Relaxed structures: SrInAlTe4

The outermost plane of Te on both faces of a (100) film of SrInAlTe4 was replaced by S or Se. The film has 21 atoms in its cell. They relaxed, at the in-plane lattice that an earlier step gave it.

A (100) film of SrInAlTe4, about 12 Å thick (on the ordered crystal's own axes), relaxed in PBEsol:
21
Lattice="8.2471 0 0 0 6.9547 0 0 0 24.2183" pbc="T T F"
Te 6.717 1.584 6.458
Te 1.53 5.37 6.458
Al 0 0 7.883
In 0 3.477 7.86
Sr 4.124 0 8.135
Te 1.475 1.625 9.399
Te 6.772 5.33 9.399
Te 5.631 1.619 10.649
Te 2.616 5.336 10.649
Sr 0 0 12.109
Al 4.124 0 12.109
In 4.124 3.477 12.109
Te 2.616 1.619 13.57
Te 5.631 5.336 13.57
Te 6.772 1.625 14.82
Te 1.475 5.33 14.82
Sr 4.124 0 16.083
Al 0 0 16.335
In 0 3.477 16.359
Te 1.53 1.584 17.761
Te 6.717 5.37 17.761

A (100) film of SrInAlTe4, about 12 Å thick (on the ordered crystal's own axes), relaxed in r2SCAN:
21
Lattice="8.2471 0 0 0 6.9547 0 0 0 24.2183" pbc="T T F"
Te 6.696 1.575 6.262
Te 1.551 5.38 6.262
In 0 3.477 7.639
Al 0 0 7.689
Sr 4.124 0 8.03
Te 1.44 1.638 9.22
Te 6.807 5.317 9.22
Te 5.618 1.622 10.644
Te 2.629 5.332 10.644
Sr 0 0 12.109
Al 4.124 0 12.109
In 4.124 3.477 12.109
Te 2.629 1.622 13.574
Te 5.618 5.332 13.574
Te 6.807 1.638 14.998
Te 1.44 5.317 14.998
Sr 4.124 0 16.189
Al 0 0 16.53
In 0 3.477 16.58
Te 1.551 1.575 17.956
Te 6.696 5.38 17.956

A (100) film of SrInAlTe4, about 12 Å thick (on the ordered crystal's own axes), with S for the outermost Te, relaxed in PBEsol:
21
Lattice="8.2471 0 0 0 6.9547 0 0 0 24.3016" pbc="T T F"
S 6.945 1.535 6.951
S 1.302 5.419 6.951
Al 0 0 7.985
In 0 3.477 7.965
Sr 4.124 0 8.161
Te 1.548 1.635 9.444
Te 6.699 5.32 9.444
Te 5.625 1.614 10.682
Te 2.623 5.341 10.682
Sr 0 0 12.151
Al 4.124 0 12.151
In 4.124 3.477 12.151
Te 2.623 1.614 13.619
Te 5.625 5.341 13.619
Te 6.699 1.635 14.858
Te 1.548 5.32 14.858
Sr 4.124 0 16.14
Al 0 0 16.316
In 0 3.477 16.337
S 1.302 1.535 17.351
S 6.945 5.419 17.351

A (100) film of SrInAlTe4, about 12 Å thick (on the ordered crystal's own axes), with S for the outermost Te, relaxed in r2SCAN:
21
Lattice="8.2471 0 0 0 6.9547 0 0 0 24.3016" pbc="T T F"
S 6.937 1.525 6.767
S 1.31 5.43 6.767
Al 0 0 7.802
In 0 3.477 7.764
Sr 4.124 0 8.037
Te 1.522 1.649 9.273
Te 6.725 5.305 9.273
Te 5.612 1.617 10.678
Te 2.635 5.338 10.678
Sr 0 0 12.151
Al 4.124 0 12.151
In 4.124 3.477 12.151
Te 2.635 1.617 13.623
Te 5.612 5.338 13.623
Te 6.725 1.649 15.029
Te 1.522 5.305 15.029
Sr 4.124 0 16.264
Al 0 0 16.499
In 0 3.477 16.538
S 1.31 1.525 17.535
S 6.937 5.43 17.535

A (100) film of SrInAlTe4, about 12 Å thick (on the ordered crystal's own axes), with Se for the outermost Te, relaxed in PBEsol:
21
Lattice="8.2471 0 0 0 6.9547 0 0 0 24.3016" pbc="T T F"
Se 6.851 1.548 6.782
Se 1.396 5.406 6.782
In 0 3.477 7.941
Al 0 0 7.97
Sr 4.124 0 8.156
Te 1.521 1.632 9.443
Te 6.726 5.322 9.443
Te 5.625 1.615 10.684
Te 2.622 5.34 10.684
Sr 0 0 12.151
Al 4.124 0 12.151
In 4.124 3.477 12.151
Te 2.622 1.615 13.618
Te 5.625 5.34 13.618
Te 6.726 1.632 14.858
Te 1.521 5.322 14.858
Sr 4.124 0 16.145
Al 0 0 16.332
In 0 3.477 16.36
Se 1.396 1.548 17.52
Se 6.851 5.406 17.52

A (100) film of SrInAlTe4, about 12 Å thick (on the ordered crystal's own axes), with Se for the outermost Te, relaxed in r2SCAN:
21
Lattice="8.2471 0 0 0 6.9547 0 0 0 24.3016" pbc="T T F"
Se 6.84 1.539 6.598
Se 1.407 5.416 6.598
In 0 3.477 7.735
Al 0 0 7.784
Sr 4.124 0 8.037
Te 1.492 1.646 9.27
Te 6.755 5.309 9.27
Te 5.612 1.618 10.679
Te 2.635 5.337 10.679
Sr 0 0 12.151
Al 4.124 0 12.151
In 4.124 3.477 12.151
Te 2.635 1.618 13.622
Te 5.612 5.337 13.622
Te 6.755 1.646 15.031
Te 1.492 5.309 15.031
Sr 4.124 0 16.265
Al 0 0 16.517
In 0 3.477 16.567
Se 1.407 1.539 17.703
Se 6.84 5.416 17.703
